Relaxed structures: I41md NbAs(001) on Fm-3m BaTe(100)

2 cells of NbAs(001) on 1 of BaTe(100), with [110] along [011]; the film is strained by +1.6% and +1.6% in the plane and −1.4% along its normal. The learned potential PET-MAD placed the film on the substrate, for up to three pairs of terminations. DFT then relaxed up to 6 Å on each side of the interface, with the rest of the substrate held and the rest of the film rigid, and the same atoms of each slab alone.

The interface (8 As, 6 Ba, 8 Nb and 6 Te atoms), relaxed in r2SCAN+rVV10:
28
Lattice="4.9642 0 0 0 4.9642 0 0 0 43.2" pbc="T T F"
Te 0.005 0.005 6.767
Ba 2.488 2.485 6.846
Ba 0.006 0.006 10.247
Te 2.486 2.489 10.268
Te 0 0 13.769
Ba 2.482 2.482 13.769
Ba 0 0 17.28
Te 2.482 2.482 17.28
Te 4.96 4.958 20.732
Ba 2.478 2.476 20.8
Ba 4.952 4.954 24.166
Te 2.474 2.467 24.497
Nb 1.361 1.333 27.051
Nb 3.609 3.577 27.051
As 3.826 1.112 27.735
As 1.144 3.798 27.739
Nb 2.485 2.454 29.703
Nb 0.002 4.938 29.775
As 0.003 2.455 30.677
As 2.484 4.937 30.677
Nb 3.726 1.214 32.634
Nb 1.244 3.696 32.634
As 1.244 1.213 33.583
As 3.726 3.695 33.583
Nb 0.003 2.453 35.573
Nb 2.485 4.935 35.573
As 2.483 2.452 36.479
As 0.001 4.934 36.479

The strained slab of I41md NbAs(001) alone (8 As and 8 Nb atoms), relaxed in r2SCAN+rVV10:
16
Lattice="4.9642 0 0 0 4.9642 0 0 0 22.4" pbc="T T F"
Nb 1.242 1.207 6.582
Nb 3.725 3.689 6.582
As 3.725 1.207 6.913
As 1.242 3.689 6.913
Nb 2.485 2.449 8.994
Nb 0.003 4.931 8.994
As 0.002 2.449 9.978
As 2.484 4.931 9.978
Nb 3.725 1.209 11.935
Nb 1.243 3.691 11.935
As 1.244 1.207 12.884
As 3.726 3.69 12.884
Nb 0.002 2.448 14.874
Nb 2.484 4.93 14.874
As 2.483 2.447 15.78
As 0.001 4.929 15.78
